Relaxed structures: R-3m MoB2(10-14) on P42/mnm MoO2(100)

4 cells of MoB2(10-14) on 7 of MoO2(100), with [04-4-1] along [013]; the film is strained by +3.5% and −4.1% in the plane and +0.1% along its normal. The learned potential PET-MAD placed the film on the substrate, for up to three pairs of terminations. DFT then relaxed up to 6 Å on each side of the interface, with the rest of the substrate held and the rest of the film rigid, and the same atoms of each slab alone.

The interface (80 B, 75 Mo and 70 O atoms), relaxed in r2SCAN+rVV10:
225
Lattice="-8.1171 4.912 0 -2.7057 -9.8239 0 0 0 38.4" pbc="T T F"
O -9.476 -4.741 7.363
O -6.77 -4.74 7.363
O -4.064 -4.741 7.363
O -1.359 -4.741 7.363
O -6.77 0.171 7.363
O -4.064 0.171 7.363
O -1.359 0.171 7.363
Mo -2.71 -9.805 8.703
Mo -8.121 -4.893 8.703
Mo -5.415 -4.893 8.703
Mo -2.71 -4.893 8.703
Mo -8.121 0.019 8.703
Mo -5.415 0.019 8.703
Mo -2.71 0.019 8.703
O -6.766 -6.048 9.575
O -4.06 -6.048 9.575
O -9.471 -1.136 9.575
O -6.766 -1.136 9.575
O -4.06 -1.136 9.575
O -1.354 -1.136 9.575
O -6.766 3.776 9.575
O -2.705 -8.427 9.947
O -8.117 -3.515 9.947
O -5.411 -3.515 9.947
O -2.705 -3.515 9.947
O -8.116 1.397 9.947
O -5.411 1.397 9.947
O -2.705 1.397 9.947
Mo -4.059 -7.381 11.119
Mo -9.471 -2.469 11.119
Mo -6.765 -2.469 11.119
Mo -4.059 -2.469 11.119
Mo -1.354 -2.469 11.119
Mo -6.765 2.443 11.119
Mo -4.059 2.443 11.119
O -8.118 -6.293 12.123
O -5.412 -6.293 12.123
O -2.707 -6.293 12.123
O -8.118 -1.381 12.123
O -5.412 -1.381 12.123
O -2.707 -1.381 12.123
O -8.118 3.531 12.123
O -4.058 -8.756 12.444
O -9.47 -3.844 12.444
O -6.764 -3.844 12.444
O -4.058 -3.844 12.444
O -1.353 -3.844 12.444
O -6.764 1.068 12.444
O -4.058 1.068 12.444
Mo -8.117 -4.912 13.536
Mo -5.411 -4.912 13.536
Mo -2.706 -4.912 13.536
Mo -8.117 0 13.536
Mo -5.411 0 13.536
Mo -2.706 0 13.536
Mo 0 0 13.536
O -6.746 -6.029 14.54
O -4.055 -6.013 14.512
O -9.466 -1.081 14.556
O -6.744 -1.081 14.597
O -4.081 -1.08 14.607
O -1.338 -1.083 14.611
O -6.789 3.812 14.554
O -2.666 -8.421 14.907
O -5.404 -3.589 14.943
O -8.155 1.317 14.896
O -2.696 1.339 14.895
O -8.103 -3.512 14.962
O -2.726 -3.517 15.016
O -5.407 1.406 14.977
Mo -6.615 -7.361 15.937
Mo -9.484 -2.379 15.948
Mo -6.921 2.435 15.934
Mo -4.122 -7.284 15.952
Mo -1.247 -2.529 16.031
Mo -6.661 -2.415 16.003
Mo -4.203 -2.441 16.018
O -8.17 -6.339 16.828
O -2.694 -6.187 16.919
O -5.4 -6.08 16.873
O -8.097 -1.386 17.025
O -2.683 -1.466 17.117
O -5.434 -1.288 17.142
O -8.108 3.55 17.126
O -4.054 -8.726 17.319
O -9.439 -3.729 17.401
O -6.802 1.152 17.425
O -1.279 -3.862 17.508
O -6.772 -3.821 17.506
O -3.994 1.11 17.548
O -4.091 -3.708 17.584
Mo -8.052 -5.047 18.139
Mo -10.77 -4.827 18.302
Mo -2.615 -0.049 18.28
Mo -5.281 -4.999 18.544
Mo -2.822 -4.946 18.503
Mo -7.983 -0.06 18.459
Mo -5.574 0.086 18.535
O -4.003 -6.468 19.047
O -6.774 -6.326 18.956
O -9.525 -1.299 19.445
O -6.768 -1.344 19.574
O -9.206 -4.846 19.72
O -1.316 -0.046 19.713
O -4.023 -0.526 19.78
B -8.688 -5.813 20.794
B -5.911 -4.573 20.779
B -3.121 -3.489 20.846
B -9.929 -1.806 20.792
B -7.202 -0.667 20.795
Mo -9.276 0.368 20.846
B -4.556 0.514 20.757
Mo -6.699 -6.937 20.91
Mo -3.95 -5.702 20.883
Mo -6.545 1.624 20.939
B -8.496 2.575 20.972
B -4.721 -7.862 21.252
B -4.649 -3.629 21.519
B -1.925 -2.462 21.539
B -7.357 -4.905 21.6
B -3.123 -7.608 21.725
B -7.36 3.609 21.703
Mo -9.328 -3.85 21.821
Mo -6.618 -2.63 21.816
Mo -3.902 -1.434 21.796
Mo -1.229 -0.153 21.829
B -3.247 0.967 21.835
B -8.546 -1.472 21.852
B -5.855 -0.238 21.862
B -6.334 -7.619 23.126
B -3.624 -6.363 23.091
B -9.036 -0.219 23.104
B -6.326 0.997 23.095
Mo -5.634 -5.291 23.15
B -7.607 -4.181 23.207
Mo -2.91 -4.03 23.167
B -4.901 -2.959 23.195
B -2.2 -1.735 23.206
Mo -8.324 2.083 23.215
Mo -5.602 3.294 23.209
B -7.622 4.417 23.237
B -9.089 -4.467 24.027
B -6.38 -3.24 24.014
B -3.674 -2.021 24.037
Mo -2.962 -8.256 24.075
Mo -8.375 -2.12 24.073
Mo -5.656 -0.903 24.093
B -0.98 -0.791 24.051
Mo -2.961 0.317 24.11
B -4.937 -7.131 24.166
B -2.23 -5.906 24.158
B -7.639 0.22 24.174
B -4.944 1.445 24.187
B -5.399 -5.898 25.416
B -2.695 -4.669 25.425
B -8.108 1.463 25.437
B -5.4 2.698 25.423
Mo -7.386 -4.786 25.489
Mo -4.678 -3.564 25.486
Mo -1.974 -2.342 25.492
Mo -7.389 3.809 25.505
B -9.382 -3.67 25.567
B -6.676 -2.448 25.561
B -3.967 -1.223 25.569
B -1.26 0.01 25.575
B -2.742 -8.882 26.37
Mo -4.735 -7.762 26.426
Mo -2.029 -6.534 26.426
B -8.153 -2.742 26.37
B -5.447 -1.514 26.37
Mo -7.441 -0.394 26.426
B -2.742 -0.286 26.37
Mo -4.735 0.834 26.426
B -6.718 -6.657 26.498
B -4.012 -5.429 26.498
B -1.306 -4.201 26.498
B -6.718 1.939 26.498
B -7.183 -5.382 27.75
B -4.477 -4.154 27.75
B -1.772 -2.926 27.75
B -7.183 3.214 27.75
Mo -9.159 -4.288 27.822
Mo -6.453 -3.06 27.822
Mo -3.747 -1.832 27.822
Mo -1.042 -0.604 27.822
B -3.034 -8.072 27.91
B -8.446 -1.932 27.91
B -5.74 -0.704 27.91
B -3.034 0.524 27.91
B -4.515 -8.356 28.719
B -9.927 -2.216 28.719
B -7.221 -0.988 28.719
B -4.515 0.24 28.719
Mo -6.495 -7.257 28.752
B -8.487 -6.186 28.812
Mo -3.789 -6.029 28.752
B -5.782 -4.958 28.812
B -3.076 -3.73 28.812
Mo -9.2 0.111 28.752
Mo -6.495 1.339 28.752
B -8.487 2.41 28.812
Mo -2.791 -8.71 30.084
Mo -8.202 -2.57 30.084
Mo -5.496 -1.342 30.084
Mo -2.791 -0.114 30.084
B -8.961 -4.867 30.182
B -6.255 -3.639 30.182
B -3.549 -2.411 30.182
B -0.844 -1.183 30.182
B -4.737 -7.718 30.454
B -2.031 -6.49 30.454
B -7.442 -0.35 30.454
B -4.737 0.878 30.454
Mo -5.516 -5.643 30.939
B -7.46 -4.635 30.867
Mo -2.81 -4.415 30.939
B -4.754 -3.407 30.867
B -2.048 -2.179 30.867
Mo -8.222 1.725 30.939
Mo -5.516 2.953 30.939
B -7.46 3.961 30.867
B -3.558 -6.646 31.051
B -8.97 -0.506 31.051
B -6.264 0.722 31.051
B -3.558 1.95 31.051

The strained slab of R-3m MoB2(10-14) alone (80 B and 40 Mo atoms), relaxed in r2SCAN+rVV10:
120
Lattice="-8.1171 4.912 0 -2.7057 -9.8239 0 0 0 24" pbc="T T F"
B -8.52 -5.913 6.903
B -5.814 -4.685 6.903
B -3.109 -3.457 6.903
B -8.52 2.683 6.903
Mo -6.556 -6.936 7.025
Mo -3.85 -5.708 7.025
Mo -9.262 0.432 7.025
Mo -6.556 1.66 7.025
B -4.613 -7.917 7.069
B -1.907 -6.689 7.069
B -7.319 -0.549 7.069
B -4.613 0.679 7.069
B -7.356 -4.817 7.429
B -4.65 -3.589 7.429
B -1.944 -2.361 7.429
B -7.356 3.779 7.429
B -3.122 -7.671 7.785
B -8.533 -1.531 7.785
B -5.828 -0.303 7.785
B -3.122 0.925 7.785
Mo -9.308 -3.871 7.871
Mo -6.602 -2.643 7.871
Mo -3.897 -1.415 7.871
Mo -1.191 -0.187 7.871
B -6.312 -7.578 9.142
B -3.607 -6.35 9.142
B -9.018 -0.21 9.142
B -6.312 1.018 9.142
Mo -5.605 -5.272 9.22
B -7.583 -4.194 9.235
Mo -2.899 -4.044 9.22
B -4.877 -2.966 9.235
B -2.172 -1.738 9.235
Mo -8.311 2.096 9.22
Mo -5.605 3.324 9.22
B -7.583 4.402 9.235
B -9.075 -4.446 10.04
B -6.369 -3.218 10.04
B -3.664 -1.99 10.04
B -0.958 -0.761 10.04
Mo -2.946 -8.248 10.152
B -4.92 -7.132 10.207
B -2.215 -5.904 10.207
Mo -8.357 -2.108 10.152
Mo -5.651 -0.88 10.152
B -7.626 0.236 10.207
Mo -2.946 0.348 10.152
B -4.92 1.464 10.207
B -5.383 -5.886 11.461
Mo -7.368 -4.776 11.528
B -2.677 -4.658 11.461
Mo -4.663 -3.548 11.528
Mo -1.957 -2.32 11.528
B -8.089 1.482 11.461
B -5.383 2.71 11.461
Mo -7.368 3.82 11.528
B -9.358 -3.68 11.604
B -6.652 -2.452 11.604
B -3.947 -1.224 11.604
B -1.241 0.004 11.604
B -2.727 -8.87 12.405
B -8.138 -2.73 12.405
B -5.432 -1.502 12.405
B -2.727 -0.274 12.405
Mo -4.72 -7.75 12.461
B -6.703 -6.645 12.533
Mo -2.014 -6.522 12.461
B -3.997 -5.417 12.533
B -1.291 -4.189 12.533
Mo -7.426 -0.382 12.461
Mo -4.72 0.846 12.461
B -6.703 1.951 12.533
B -7.168 -5.37 13.784
B -4.462 -4.142 13.784
B -1.757 -2.914 13.784
B -7.168 3.226 13.784
B -3.019 -8.06 13.944
Mo -9.144 -4.276 13.857
Mo -6.438 -3.048 13.857
B -8.431 -1.92 13.944
Mo -3.732 -1.82 13.857
B -5.725 -0.692 13.944
Mo -1.027 -0.592 13.857
B -3.019 0.536 13.944
B -4.5 -8.344 14.754
Mo -6.48 -7.245 14.787
B -8.472 -6.174 14.846
Mo -3.774 -6.017 14.787
B -5.767 -4.946 14.846
B -3.061 -3.718 14.846
B -9.912 -2.204 14.754
B -7.206 -0.976 14.754
Mo -9.185 0.123 14.787
B -4.5 0.252 14.754
Mo -6.48 1.351 14.787
B -8.472 2.422 14.846
Mo -2.776 -8.697 16.118
Mo -8.187 -2.558 16.118
Mo -5.481 -1.33 16.118
Mo -2.776 -0.102 16.118
B -8.946 -4.855 16.217
B -6.24 -3.627 16.217
B -3.534 -2.399 16.217
B -0.829 -1.171 16.217
B -4.722 -7.706 16.488
B -2.016 -6.478 16.488
B -7.427 -0.338 16.488
B -4.722 0.89 16.488
B -7.445 -4.623 16.901
B -4.739 -3.395 16.901
B -2.033 -2.167 16.901
B -7.445 3.973 16.901
Mo -5.501 -5.631 16.974
Mo -2.795 -4.403 16.974
Mo -8.207 1.737 16.974
Mo -5.501 2.965 16.974
B -3.543 -6.634 17.086
B -8.955 -0.494 17.086
B -6.249 0.734 17.086
B -3.543 1.962 17.086
